Relaxed point defects in Ba4SiN4 (P-43n)

Each is one defect in a periodic cell, named by the atoms that it adds and removes. Nearby atoms may have rearranged, and its site needn't be the most stable one. Unless it was free, the lattice is the bulk crystal's, which may come from another functional.

One interstitial N atom (Ba32N33Si8, charge +2, atomic moments summing to 0.7 μB), loosely relaxed in r2SCAN+rVV10:
73
Lattice="11.1182 0 0 0 11.1182 0 0 0 11.1182" pbc="T T T"
Si 0.081 0.042 0.079
N 7.594 4.442 0.775
Ba 7.187 1.439 0.905
Ba 3.791 9.571 0.909
N 1.886 4.49 1.03
N 3.898 6.582 0.99
N 9.285 6.838 1.002
N 10.192 1.088 1.131
N 1.062 10.082 1.105
Ba 0.85 7.284 1.48
Ba 10.371 3.765 1.696
N 4.515 0.998 1.842
Ba 1.885 1.777 1.835
Ba 4.695 4.146 1.788
Ba 6.41 7.289 1.804
Ba 9.387 9.434 1.804
N 6.669 10.041 1.813
Si 5.573 11.05 2.827
Ba 3.743 7.326 3.8
N 4.546 9.929 3.764
Ba 1.507 10.229 3.828
Ba 9.578 0.868 3.864
N 6.604 0.99 3.852
Ba 7.368 3.74 3.853
Ba 9.399 6.463 4.04
Ba 1.721 4.737 4.108
N 6.569 6.464 4.352
N 1.019 1.824 4.474
N 4.472 4.454 4.482
N 10.007 3.787 4.573
N 1.148 7.427 4.622
N 10.106 9.355 4.582
Ba 4.031 1.706 4.688
Ba 7.085 9.387 4.763
Si 5.532 5.5 5.467
Si 0.004 2.781 5.585
Si 11.116 8.315 5.661
Ba 3.951 9.387 6.409
Ba 7.101 1.726 6.488
N 6.597 4.459 6.485
N 4.558 6.583 6.499
N 1.076 3.785 6.624
N 9.993 7.253 6.575
N 10.109 1.791 6.683
N 0.927 9.232 6.883
Ba 9.431 4.65 7.146
Ba 1.823 6.418 7.194
Ba 7.299 7.247 7.232
Ba 9.521 10.32 7.243
Ba 1.517 0.849 7.322
Ba 3.753 3.742 7.261
N 4.527 1.053 7.36
N 6.508 9.894 7.402
Si 5.54 11.07 8.354
N 6.695 0.98 9.273
Ba 6.341 4.048 9.262
Ba 4.71 7.203 9.331
Ba 10.36 7.573 9.388
Ba 1.845 9.451 9.412
N 4.462 10.119 9.41
Ba 9.348 1.658 9.464
Ba 0.912 3.757 9.638
N 3.704 4.589 9.876
N 7.385 6.672 9.904
N 1.768 6.721 10.131
N 10.114 10.178 10.139
N 1.143 1.058 10.171
N 9.226 4.491 10.228
Ba 7.324 9.54 10.233
Ba 3.871 1.574 10.282
N 8.382 3.641 11.028
Si 8.383 5.901 11.043
Si 2.818 5.599 11.06

One interstitial N atom (Ba32N33Si8, charge -2, atomic moments summing to 0.5 μB), relaxed in r2SCAN+rVV10:
73
Lattice="11.1182 0 0 0 11.1182 0 0 0 11.1182" pbc="T T T"
Ba 3.76 9.602 0.737
N 9.793 0.564 0.904
N 1.889 4.318 0.906
N 7.236 4.655 0.946
N 9.149 6.849 0.942
Ba 7.198 1.517 0.973
N 0.92 9.856 0.973
N 3.69 6.579 1.055
N 9.882 1.926 1.215
Ba 0.826 7.317 1.526
Ba 10.133 4.278 1.555
Ba 1.45 1.769 1.689
N 4.217 0.992 1.773
Ba 4.638 3.999 1.753
Ba 6.371 7.121 1.794
N 6.399 10.056 1.765
Ba 9.233 9.292 1.921
Si 5.344 0.006 2.751
N 6.409 1.168 3.644
Ba 3.784 7.326 3.741
Ba 9.702 0.998 3.792
Ba 7.332 3.69 3.767
Ba 1.559 10.245 3.789
N 4.401 10.097 3.853
Ba 1.668 4.693 3.962
Ba 9.283 6.44 4.179
N 4.665 4.671 4.377
N 6.64 6.824 4.529
N 1.206 7.29 4.518
N 10.108 9.157 4.492
N 10.217 3.711 4.6
N 1.063 1.577 4.696
Ba 3.923 1.834 4.68
Ba 7.077 9.677 4.687
Si 5.68 5.667 5.479
Si 0.103 8.246 5.562
Si 0.159 2.744 5.701
N 6.779 4.58 6.386
Ba 4.032 9.317 6.395
Ba 7.143 1.749 6.557
N 1.38 3.735 6.558
N 4.653 6.574 6.626
N 10.224 7.191 6.6
N 1.109 9.303 6.599
N 10.275 1.982 6.96
Ba 9.367 4.624 7.137
Ba 1.847 6.338 7.137
Ba 9.726 10.419 7.106
N 4.552 1.123 7.25
Ba 3.967 3.849 7.269
Ba 7.415 7.45 7.269
Ba 1.726 0.823 7.427
N 6.529 10.012 7.474
Si 5.463 0.049 8.357
Ba 1.767 9.198 9.238
Ba 4.731 7.203 9.344
N 4.254 10.213 9.251
N 6.511 1.086 9.375
Ba 6.452 4.03 9.399
Ba 0.788 3.781 9.545
Ba 10.256 7.294 9.458
Ba 9.353 1.763 9.599
N 10.122 9.943 9.849
N 3.79 4.613 9.887
N 7.229 6.728 9.923
N 9.283 4.704 9.988
N 1.689 6.574 10.069
N 0.972 0.933 10.184
Ba 7.416 9.646 10.221
Ba 3.737 1.666 10.321
Si 2.77 5.539 11.04
Si 8.228 5.736 11.002
Si 11.098 10.833 10.981

One interstitial Ba atom (Ba33N32Si8, charge +2), relaxed in r2SCAN+rVV10:
73
Lattice="11.1182 0 0 0 11.1182 0 0 0 11.1182" pbc="T T T"
Si 2.717 5.477 0.006
Ba 6.431 1.224 0.4
N 1.429 10.225 0.801
N 10.24 0.867 0.879
N 2.057 4.14 0.939
Ba 3.965 9.516 0.909
N 9.1 6.784 0.966
N 7.359 4.436 1.109
N 3.672 6.537 1.079
Ba 10.682 4.66 1.27
Ba 0.88 7.766 1.473
Ba 4.655 3.968 1.739
Ba 9.235 9.574 1.733
Ba 6.437 7.09 1.806
N 6.582 10.12 1.77
Ba 1.531 1.744 1.871
N 4.307 0.956 2.014
Ba 8.807 2.269 2.282
Si 5.58 11.114 2.898
N 6.655 1.146 3.738
Ba 3.825 7.338 3.779
Ba 1.845 10.24 3.783
Ba 1.789 4.769 3.935
Ba 7.09 4.048 4.033
Ba 9.37 6.475 3.99
N 4.665 10.019 3.953
N 10.186 9.042 4.109
N 9.982 3.756 4.438
N 1.003 1.781 4.525
N 4.453 4.635 4.582
N 6.536 6.672 4.636
N 1.282 7.446 4.606
Ba 9.893 0.417 4.663
Ba 4.021 1.816 4.688
Ba 7.176 9.346 4.764
Si 0.004 2.912 5.518
Si 0.006 8.417 5.459
Si 5.439 5.679 5.682
N 1.098 3.957 6.449
N 0.821 9.694 6.401
Ba 7.145 1.747 6.453
N 10.062 7.464 6.538
Ba 4.066 9.405 6.457
N 6.485 4.579 6.667
N 4.437 6.682 6.686
N 10.152 2.025 6.787
Ba 1.712 6.456 7.036
Ba 1.591 0.931 7.148
Ba 9.307 4.681 7.109
Ba 3.781 3.784 7.306
Ba 7.346 7.298 7.328
N 6.508 9.844 7.431
N 4.582 1.072 7.456
Ba 9.64 10.24 7.768
Si 5.658 0.004 8.4
N 7.009 0.936 9.031
Ba 0.889 3.809 9.3
Ba 6.347 3.939 9.344
Ba 1.847 9.261 9.254
Ba 4.662 7.038 9.394
Ba 10.206 7.15 9.521
Ba 9.384 1.881 9.587
N 0.881 0.804 9.688
N 4.714 10.3 9.676
N 3.69 4.604 9.859
N 7.182 6.452 10.003
N 9.367 4.534 10.12
Ba 3.337 1.462 10.227
Ba 7.325 9.278 10.228
N 10.311 9.684 10.226
N 1.474 6.444 10.276
Si 0.138 10.971 10.976
Si 8.221 5.523 11.102

One interstitial Si atom (Ba32N32Si9, charge +4), relaxed in r2SCAN+rVV10:
73
Lattice="11.1182 0 0 0 11.1182 0 0 0 11.1182" pbc="T T T"
Si 8.327 5.558 0.002
Si 0.002 11.117 0.003
N 1.842 4.353 0.918
N 9.294 6.763 0.92
Ba 7.63 1.917 1.039
Ba 3.493 9.207 1.042
N 10.137 1.049 1.061
N 0.989 10.071 1.061
N 4.656 0.923 1.225
N 7.336 4.666 1.192
N 3.797 6.456 1.177
N 6.461 10.204 1.225
Ba 10.382 3.864 1.564
Ba 0.745 7.25 1.554
Ba 4.685 3.981 1.737
Ba 6.43 7.136 1.73
Ba 1.793 1.659 1.766
Ba 9.322 9.458 1.762
Si 5.558 0.007 2.546
N 6.573 1.04 3.544
N 4.544 10.094 3.549
Ba 7.328 3.874 3.823
Ba 3.786 7.243 3.821
Ba 9.611 0.906 3.878
Ba 1.488 10.21 3.879
Ba 1.731 4.68 4.005
Ba 9.38 6.44 3.992
N 1.047 1.795 4.464
N 10.01 3.761 4.536
N 4.527 4.498 4.53
N 6.598 6.622 4.534
N 1.106 7.351 4.535
N 10.064 9.317 4.477
Ba 4.038 1.715 4.751
Ba 7.057 9.401 4.759
Si 0 2.806 5.558
Si 5.558 5.564 5.553
Si 11.117 8.299 5.565
Ba 7.076 1.724 6.365
Ba 4.028 9.398 6.36
N 1.104 3.767 6.58
N 6.581 4.492 6.58
N 4.529 6.64 6.567
N 10.019 7.329 6.581
N 10.077 1.791 6.655
N 1.042 9.31 6.665
Ba 9.381 4.671 7.118
Ba 1.744 6.436 7.123
Ba 1.498 0.903 7.238
Ba 9.618 10.217 7.228
Ba 3.795 3.876 7.289
Ba 7.331 7.242 7.288
N 4.553 1.04 7.559
N 6.566 10.078 7.564
Si 5.558 0 8.562
Ba 9.336 1.664 9.358
Ba 6.428 3.983 9.388
Ba 4.702 7.141 9.382
Ba 1.787 9.457 9.36
Ba 10.373 7.254 9.545
Ba 0.741 3.877 9.552
N 6.468 0.914 9.882
N 3.783 4.667 9.918
N 7.34 6.455 9.931
N 4.65 10.21 9.884
N 0.969 1.061 10.06
Ba 3.485 1.911 10.072
Ba 7.628 9.209 10.071
N 10.149 10.05 10.07
N 9.283 4.343 10.2
N 1.835 6.769 10.192
Si 5.56 0.003 11.114
Si 2.802 5.562 11.112

N in place of one Ba atom (Ba31N33Si8, charge -1), loosely relaxed in r2SCAN+rVV10:
72
Lattice="11.1182 0 0 0 11.1182 0 0 0 11.1182" pbc="T T T"
Si 11.114 0.036 0.032
Ba 7.182 1.472 0.828
N 1.136 10.082 0.873
N 3.843 6.619 1.02
N 9.357 6.712 0.954
Ba 3.846 9.538 1.038
N 9.936 0.789 1.133
N 7.504 4.431 1.057
N 1.909 4.771 1.084
N 2.196 3.536 1.309
Ba 10.538 3.292 1.475
Ba 0.842 7.344 1.482
Ba 4.812 4.146 1.735
Ba 6.555 7.105 1.689
Ba 9.385 9.374 1.85
N 4.764 1.011 1.936
N 6.812 9.98 1.977
Si 5.715 11.004 2.935
Ba 1.419 10.599 3.533
Ba 7.367 3.707 3.849
Ba 3.676 7.303 3.794
N 4.564 9.915 3.775
Ba 9.421 0.897 3.921
Ba 1.646 4.458 3.946
Ba 9.495 6.264 3.921
N 6.648 0.864 4.087
Ba 3.89 1.774 4.302
N 6.538 6.348 4.317
N 0.974 7.388 4.404
N 9.993 3.709 4.536
N 10.114 9.52 4.46
N 4.336 4.466 4.552
N 1.065 1.822 4.79
Ba 7.158 9.162 4.767
Si 5.466 5.494 5.485
Si 11.07 8.41 5.467
Si 11.021 2.803 5.697
Ba 3.984 9.572 6.308
N 4.536 6.697 6.436
N 9.854 7.428 6.409
Ba 6.914 1.668 6.586
N 6.436 4.457 6.585
N 9.946 1.822 6.729
N 0.853 3.921 6.724
N 0.967 9.247 6.678
Ba 1.776 6.483 6.963
Ba 9.293 4.694 7.207
Ba 1.433 0.777 7.266
Ba 3.726 3.612 7.253
Ba 7.299 7.192 7.274
Ba 9.467 10.235 7.305
N 4.381 0.973 7.552
N 6.393 9.793 7.615
Si 5.428 11.042 8.582
Ba 4.802 7.346 9.142
N 6.654 0.936 9.39
Ba 9.335 1.792 9.351
Ba 6.334 4.016 9.414
Ba 1.803 9.395 9.39
Ba 0.986 3.867 9.48
Ba 10.278 7.342 9.474
N 4.44 10.077 9.673
N 7.514 6.413 9.884
N 3.809 4.573 9.993
N 1.879 6.761 9.994
N 10.165 10.132 9.979
N 9.61 4.445 10.149
N 0.799 1.278 10.167
Ba 7.442 9.55 10.293
Ba 3.428 1.533 10.753
Si 2.957 5.766 10.91
Si 8.519 5.461 11.11

N in place of one Ba atom (Ba31N33Si8, charge -3), loosely relaxed in r2SCAN+rVV10:
72
Lattice="11.1182 0 0 0 11.1182 0 0 0 11.1182" pbc="T T T"
Ba 2.979 1.379 0.008
Ba 7.068 1.405 0.787
N 7.446 4.367 0.932
N 4.031 6.765 0.854
N 1.236 10.3 0.907
N 9.884 0.848 0.981
N 9.269 6.668 1.029
Ba 3.898 9.472 1.001
N 2.01 3.462 1.138
N 1.879 4.89 1.094
Ba 0.757 7.348 1.38
Ba 10.49 3.494 1.528
Ba 4.51 4.085 1.65
Ba 6.535 7.004 1.797
Ba 9.325 9.376 1.825
N 6.758 9.932 1.918
N 4.752 0.996 2.087
Si 5.721 10.922 2.975
Ba 1.522 10.614 3.556
Ba 7.312 3.712 3.687
Ba 9.511 0.966 3.822
Ba 3.634 7.239 3.765
N 4.589 9.827 3.813
Ba 1.714 4.347 3.876
Ba 9.552 6.303 3.993
N 6.723 0.741 4.114
N 4.46 4.459 4.428
N 1.023 7.501 4.424
Ba 4.041 1.742 4.497
N 9.964 3.761 4.534
N 6.706 6.322 4.49
N 10.147 9.62 4.472
N 1.003 1.84 4.736
Ba 7.324 9.24 4.841
Si 5.508 5.445 5.495
Si 11.086 8.512 5.482
Si 11.007 2.844 5.689
Ba 4.012 9.489 6.315
N 4.487 6.597 6.41
N 9.866 7.531 6.419
Ba 7.036 1.651 6.582
N 6.382 4.359 6.628
N 9.928 1.913 6.744
N 0.894 3.949 6.681
N 0.973 9.342 6.704
Ba 1.742 6.483 6.963
Ba 1.571 0.902 7.241
Ba 9.254 4.667 7.207
Ba 7.297 7.201 7.249
Ba 3.768 3.68 7.345
N 4.442 0.929 7.453
Ba 9.654 10.374 7.471
N 6.424 9.75 7.607
Si 5.458 11.058 8.559
Ba 4.794 7.331 9.179
N 6.728 0.936 9.309
Ba 1.847 9.475 9.332
Ba 10.312 7.266 9.381
Ba 9.322 1.93 9.471
Ba 6.256 3.999 9.533
Ba 1.044 3.88 9.613
N 4.499 10.106 9.675
N 0.618 0.927 9.773
N 3.722 4.671 9.928
N 7.496 6.427 9.857
N 1.892 6.875 10.001
N 9.648 4.538 10.138
N 10.149 9.744 10.245
Ba 7.395 9.422 10.281
Si 2.938 5.855 10.96
Si 8.476 5.485 11.077
Si 11.046 11.063 11.089

N in place of one Ba atom (Ba31N33Si8, charge -2, atomic moments summing to 0.6 μB), loosely relaxed in r2SCAN+rVV10:
72
Lattice="11.1182 0 0 0 11.1182 0 0 0 11.1182" pbc="T T T"
Si 11.112 11.094 0.003
Ba 7.13 1.396 0.817
N 3.944 6.677 0.918
N 1.285 10.248 0.88
N 7.43 4.388 0.962
N 9.236 6.709 0.982
Ba 3.909 9.457 1.018
N 9.962 0.833 1.071
N 1.847 4.836 1.082
N 2.028 3.5 1.202
Ba 0.757 7.378 1.376
Ba 10.468 3.431 1.515
Ba 4.645 4.036 1.642
Ba 6.523 7.007 1.816
Ba 9.328 9.402 1.839
N 6.753 9.954 1.928
N 4.754 1.046 2.059
Si 5.701 10.962 2.966
Ba 1.525 10.666 3.501
Ba 7.338 3.694 3.753
Ba 3.629 7.269 3.766
N 4.567 9.875 3.808
Ba 9.512 0.978 3.887
Ba 1.7 4.411 3.895
Ba 9.55 6.309 3.979
N 6.709 0.768 4.112
N 4.438 4.502 4.373
N 1.003 7.506 4.401
Ba 4.041 1.784 4.49
N 6.696 6.344 4.482
N 10.15 9.643 4.471
N 9.968 3.765 4.566
N 1.055 1.893 4.78
Ba 7.305 9.241 4.806
Si 5.493 5.448 5.464
Si 11.081 8.521 5.466
Si 11.032 2.875 5.721
Ba 4.017 9.51 6.315
N 4.485 6.579 6.425
N 9.84 7.545 6.399
Ba 7.013 1.621 6.603
N 6.36 4.311 6.554
N 0.877 4.008 6.708
N 0.966 9.328 6.704
N 9.97 1.922 6.786
Ba 1.734 6.522 6.963
Ba 1.542 0.84 7.227
Ba 9.214 4.675 7.205
Ba 7.273 7.209 7.22
Ba 3.734 3.684 7.32
Ba 9.603 10.327 7.441
N 4.425 0.957 7.521
N 6.419 9.763 7.607
Si 5.451 11.044 8.582
Ba 4.784 7.3 9.178
Ba 1.837 9.422 9.346
N 6.708 0.915 9.363
Ba 10.275 7.277 9.398
Ba 9.335 1.86 9.455
Ba 0.994 3.844 9.512
Ba 6.265 3.957 9.475
N 4.478 10.078 9.676
N 7.479 6.381 9.823
N 0.711 1.038 9.885
N 3.724 4.595 9.958
N 1.867 6.807 9.994
N 9.628 4.493 10.154
N 10.17 9.832 10.216
Ba 7.4 9.406 10.292
Ba 3.184 1.398 10.908
Si 2.921 5.796 10.94
Si 8.459 5.472 11.074

N in place of one Si atom (Ba32N33Si7, charge +1), loosely relaxed in r2SCAN+rVV10:
72
Lattice="11.1182 0 0 0 11.1182 0 0 0 11.1182" pbc="T T T"
N 10.225 0.902 0.884
Ba 7.295 1.555 0.864
Ba 3.809 9.573 0.871
N 0.907 10.24 0.885
N 1.746 4.479 1.016
N 9.372 6.665 1.007
N 7.385 4.545 1.104
N 3.755 6.578 1.094
Ba 10.246 3.819 1.553
Ba 0.862 7.291 1.552
N 4.463 1.01 1.743
Ba 1.696 1.707 1.7
Ba 4.683 4.021 1.746
Ba 6.438 7.115 1.745
Ba 9.431 9.425 1.695
N 6.663 10.109 1.749
Si 5.561 0 2.755
N 6.572 1.108 3.74
N 4.545 10.014 3.741
Ba 9.56 0.864 3.822
Ba 7.321 3.8 3.797
Ba 3.796 7.315 3.795
Ba 1.545 10.257 3.822
Ba 1.738 4.683 4.017
Ba 9.37 6.441 4.007
N 1.016 1.744 4.464
N 10.015 3.737 4.541
N 4.522 4.524 4.514
N 6.599 6.595 4.525
N 1.107 7.374 4.541
N 10.104 9.369 4.468
Ba 4.012 1.747 4.678
Ba 7.101 9.375 4.681
Si -0.001 2.751 5.559
Si 5.557 5.557 5.557
Si 0.002 8.355 5.559
Ba 7.099 1.748 6.44
Ba 4.005 9.372 6.433
N 1.096 3.743 6.578
N 6.589 4.513 6.593
N 4.524 6.594 6.596
N 10.019 7.364 6.571
N 10.105 1.74 6.652
N 1.012 9.364 6.658
Ba 9.376 4.681 7.105
Ba 1.747 6.436 7.116
Ba 1.545 0.863 7.307
Ba 3.795 3.796 7.321
Ba 7.323 7.318 7.32
Ba 9.568 10.252 7.297
N 4.543 1.097 7.365
N 6.571 10.003 7.38
Si 5.555 11.113 8.357
N 6.648 1.013 9.369
Ba 9.412 1.705 9.415
Ba 6.432 4.022 9.375
Ba 4.682 7.122 9.372
Ba 1.701 9.413 9.416
N 4.456 10.108 9.371
Ba 0.864 3.819 9.574
Ba 10.253 7.305 9.566
N 3.742 4.541 10.01
N 7.366 6.58 10.02
N 9.373 4.474 10.099
N 1.751 6.658 10.102
N 0.887 0.893 10.218
N 10.236 10.231 10.224
Ba 3.82 1.547 10.254
Ba 7.3 9.576 10.255
N 0.007 0.007 11.105
Si 2.764 5.563 11.113
Si 8.362 5.566 11.116

N in place of one Si atom (Ba32N33Si7, charge -1), loosely relaxed in r2SCAN+rVV10:
72
Lattice="11.1182 0 0 0 11.1182 0 0 0 11.1182" pbc="T T T"
Si 8.471 5.517 0.06
N 9.56 0.492 0.487
Ba 7.25 1.844 0.758
N 1.989 4.582 0.915
N 4.001 6.65 0.966
N 9.57 6.509 1.058
Ba 3.967 9.598 1.08
Ba 1.139 1.043 1.248
N 7.409 4.589 1.159
Ba 10.518 3.889 1.57
N 1.497 9.654 1.633
Ba 1.028 7.119 1.712
Ba 6.492 7.113 1.658
N 4.846 1.102 1.796
Ba 4.457 4.121 1.891
Ba 9.522 9.121 1.864
N 7.036 10.156 2.133
Si 5.816 0.07 2.901
Ba 9.268 0.67 3.713
Ba 7.222 3.783 3.793
Ba 3.734 7.421 3.785
N 4.651 10.107 3.8
N 6.644 1.146 4.027
N 0.792 1.834 4.023
Ba 9.256 6.339 3.984
Ba 1.696 4.581 4.127
Ba 1.429 10.267 4.161
N 6.514 6.538 4.341
Ba 3.887 1.65 4.482
N 9.824 3.708 4.501
N 10.045 9.144 4.565
N 4.363 4.628 4.66
N 1.066 7.173 4.662
Ba 6.955 9.204 4.842
Si 10.977 2.597 5.328
Si 5.54 5.669 5.543
Si 11.074 8.11 5.665
N 10.043 1.463 6.329
Ba 7.1 1.815 6.533
N 0.989 3.496 6.456
N 4.658 6.883 6.511
Ba 3.949 9.503 6.491
N 6.564 4.645 6.601
N 9.955 7.118 6.625
N 0.926 9.075 6.854
Ba 9.453 4.602 7.038
Ba 9.51 10.173 7.148
N 4.517 1.09 7.21
Ba 1.991 6.5 7.17
Ba 1.63 0.91 7.311
Ba 3.859 3.702 7.251
Ba 7.357 7.294 7.476
N 6.462 9.968 7.618
Si 5.421 0.098 8.399
Ba 9.613 1.814 9.212
N 6.484 1.199 9.36
Ba 0.972 4.084 9.44
Ba 6.428 4.217 9.364
Ba 4.722 7.465 9.355
N 4.254 10.329 9.42
Ba 10.33 7.291 9.494
N 1.2 1.548 9.715
Ba 1.569 9.681 9.75
N 3.825 4.754 9.791
N 9.87 10.141 9.865
N 7.554 6.638 10.09
N 1.914 6.883 10.09
N 9.382 4.36 10.159
Ba 3.848 1.795 10.422
Ba 7.2 9.906 10.435
N 10.345 10.797 10.912
Si 2.933 5.72 10.985

N in place of one Si atom (Ba32N33Si7, charge -3), loosely relaxed in r2SCAN+rVV10:
72
Lattice="11.1182 0 0 0 11.1182 0 0 0 11.1182" pbc="T T T"
Si 8.515 5.504 0.025
Ba 7.222 1.707 0.725
N 9.702 0.772 0.845
N 2.049 4.583 0.937
N 4.094 6.622 0.97
Ba 3.934 9.527 0.977
N 7.445 4.503 1.083
N 9.535 6.492 1.076
Ba 1.286 1.071 1.286
Ba 10.481 3.738 1.605
Ba 6.592 7.132 1.642
Ba 9.654 9.281 1.62
Ba 0.97 7.046 1.655
N 1.496 9.586 1.667
N 4.692 1.029 1.774
Ba 4.537 4.096 1.899
N 6.874 10.099 2.056
Si 5.703 0.032 2.862
Ba 9.247 0.609 3.739
Ba 3.747 7.423 3.738
Ba 7.315 3.792 3.753
N 4.564 10.077 3.825
N 6.577 1.152 3.934
N 0.802 1.839 4.004
Ba 9.315 6.463 3.996
Ba 1.704 4.666 4.128
Ba 1.41 10.2 4.122
N 6.529 6.488 4.332
N 9.9 3.805 4.445
Ba 3.842 1.673 4.465
N 4.392 4.55 4.626
N 9.982 9.183 4.744
N 1.118 7.329 4.774
Ba 6.908 9.192 4.782
Si 10.992 2.642 5.279
Si 5.527 5.614 5.512
Si 11.036 8.17 5.809
N 10.019 1.571 6.312
N 1.042 3.541 6.396
Ba 7.046 1.839 6.526
N 4.607 6.817 6.456
Ba 3.842 9.438 6.486
N 6.55 4.616 6.602
N 9.993 7.04 6.699
N 0.823 9.109 7.049
N 4.492 1.039 7.122
Ba 9.455 4.503 7.118
Ba 1.615 0.925 7.236
Ba 1.947 6.478 7.224
Ba 9.423 10.31 7.22
Ba 3.844 3.686 7.265
Ba 7.37 7.235 7.406
N 6.403 9.882 7.541
Si 5.388 0.044 8.319
N 6.465 1.137 9.254
Ba 4.701 7.451 9.29
N 4.197 10.301 9.33
Ba 9.776 1.704 9.443
Ba 6.459 4.194 9.415
Ba 0.994 4.117 9.483
Ba 10.316 7.38 9.493
N 1.412 1.617 9.628
N 3.843 4.78 9.767
Ba 1.457 9.793 9.777
N 9.448 4.442 10.09
N 7.539 6.632 10.056
N 9.701 10.178 10.125
N 1.964 6.917 10.15
Ba 7.16 9.777 10.344
Ba 3.903 1.799 10.383
Si 2.994 5.727 11.01
N 10.45 10.99 11.05

N in place of one Si atom (Ba32N33Si7, charge -5, atomic moments summing to 1 μB), relaxed in r2SCAN+rVV10:
72
Lattice="11.1182 0 0 0 11.1182 0 0 0 11.1182" pbc="T T T"
Ba 7.205 1.61 0.751
N 9.677 0.784 0.919
Ba 4.013 9.531 0.916
N 1.921 4.474 0.993
N 7.274 4.495 1.033
N 3.904 6.564 1.085
N 9.302 6.551 1.061
Ba 1.252 1.272 1.233
Ba 10.359 3.932 1.449
Ba 0.982 7.185 1.599
Ba 9.72 9.328 1.648
N 1.618 9.705 1.564
N 4.656 0.993 1.844
Ba 4.56 3.967 1.804
Ba 6.463 7.121 1.763
N 6.834 10.078 1.974
Si 5.715 11.103 2.883
Ba 7.302 3.834 3.726
Ba 9.404 0.794 3.754
Ba 3.702 7.41 3.793
N 6.647 1.127 3.894
N 4.657 10.014 3.88
Ba 1.713 4.581 3.991
Ba 9.442 6.42 3.97
Ba 1.557 10.326 4.012
N 0.981 1.899 4.354
N 6.526 6.489 4.442
Ba 3.977 1.695 4.53
N 9.851 3.715 4.493
N 4.411 4.49 4.581
N 0.951 7.284 4.623
N 10.099 9.422 4.576
Ba 7.172 9.199 4.708
Si 11.012 2.744 5.481
Si 5.477 5.558 5.547
Si 11.021 8.34 5.651
N 10.067 1.663 6.525
Ba 7.149 1.869 6.459
N 0.907 3.823 6.528
N 4.468 6.682 6.505
Ba 3.983 9.435 6.523
N 6.481 4.571 6.643
N 9.822 7.376 6.586
N 0.942 9.184 6.826
Ba 1.563 0.783 7.139
Ba 9.429 4.695 7.117
Ba 1.771 6.512 7.128
N 4.611 1.083 7.253
Ba 3.71 3.67 7.298
N 6.573 9.936 7.332
Ba 9.394 10.284 7.35
Ba 7.292 7.255 7.412
Si 5.626 0.004 8.296
N 6.749 1.035 9.216
Ba 6.441 4.016 9.345
Ba 4.582 7.255 9.326
N 4.547 10.164 9.347
Ba 9.72 1.767 9.448
Ba 0.971 3.944 9.498
N 1.604 1.449 9.584
Ba 10.364 7.22 9.62
Ba 1.338 9.818 9.854
N 3.868 4.597 9.958
N 9.272 4.58 10.012
N 1.908 6.7 10.105
N 7.26 6.654 10.086
N 9.741 10.287 10.084
Ba 3.987 1.642 10.282
Ba 7.216 9.599 10.4
Si 2.896 5.583 11.09
Si 8.282 5.571 11.104
N 10.439 11.076 11.089

N in place of one Si atom (Ba32N33Si7, charge -7), loosely relaxed in r2SCAN+rVV10:
72
Lattice="11.1182 0 0 0 11.1182 0 0 0 11.1182" pbc="T T T"
Si 2.944 5.631 0.049
N 10.376 0.249 0.103
Ba 7.251 1.268 0.581
Ba 3.922 9.427 0.847
N 7.289 4.416 0.925
N 9.181 6.601 1.049
N 1.968 4.549 1.079
N 3.992 6.583 1.099
N 9.792 0.997 1.202
Ba 1.36 1.358 1.28
Ba 10.373 3.977 1.417
Ba 0.784 7.152 1.507
N 1.525 9.742 1.572
Ba 4.618 3.869 1.728
Ba 9.709 9.468 1.682
N 4.675 0.962 1.795
Ba 6.499 7.108 1.836
N 6.748 9.972 1.797
Si 5.693 11 2.793
Ba 7.392 3.817 3.574
N 6.694 0.916 3.85
Ba 3.617 7.345 3.756
N 4.638 9.891 3.772
Ba 9.459 0.94 3.872
Ba 1.721 4.527 3.976
Ba 9.609 6.493 3.992
Ba 1.559 10.271 3.985
Ba 4.01 1.624 4.447
N 9.933 3.717 4.501
N 4.506 4.39 4.476
N 6.642 6.377 4.472
N 1.136 1.949 4.607
N 0.975 7.499 4.708
Ba 7.22 9.22 4.68
N 10.062 9.571 4.74
Si 5.489 5.476 5.492
Si 11.068 2.831 5.609
Si 10.971 8.471 5.788
Ba 7.089 1.909 6.394
N 4.404 6.605 6.374
Ba 3.94 9.412 6.464
N 10.085 1.77 6.638
N 0.853 3.992 6.623
N 9.792 7.415 6.635
N 6.377 4.516 6.698
N 0.835 9.242 7.031
Ba 1.531 0.721 7.149
Ba 9.332 4.714 7.104
Ba 1.711 6.52 7.119
N 4.583 0.953 7.2
Ba 3.676 3.637 7.212
N 6.552 9.837 7.236
Ba 7.234 7.211 7.321
Ba 9.263 10.432 7.478
Si 5.681 11.045 8.219
N 6.849 0.999 8.981
Ba 4.538 7.154 9.207
Ba 9.738 1.954 9.438
Ba 6.402 3.932 9.401
N 4.696 10.111 9.376
Ba 1.111 3.983 9.512
N 1.639 1.438 9.637
Ba 10.422 7.156 9.599
Ba 1.114 9.906 9.943
N 3.884 4.6 10.013
N 9.356 4.648 9.976
N 7.239 6.569 9.989
Ba 4.041 1.539 10.169
N 1.975 6.762 10.161
Ba 7.217 9.333 10.324
N 9.503 10.582 10.351
Si 8.269 5.564 11.047
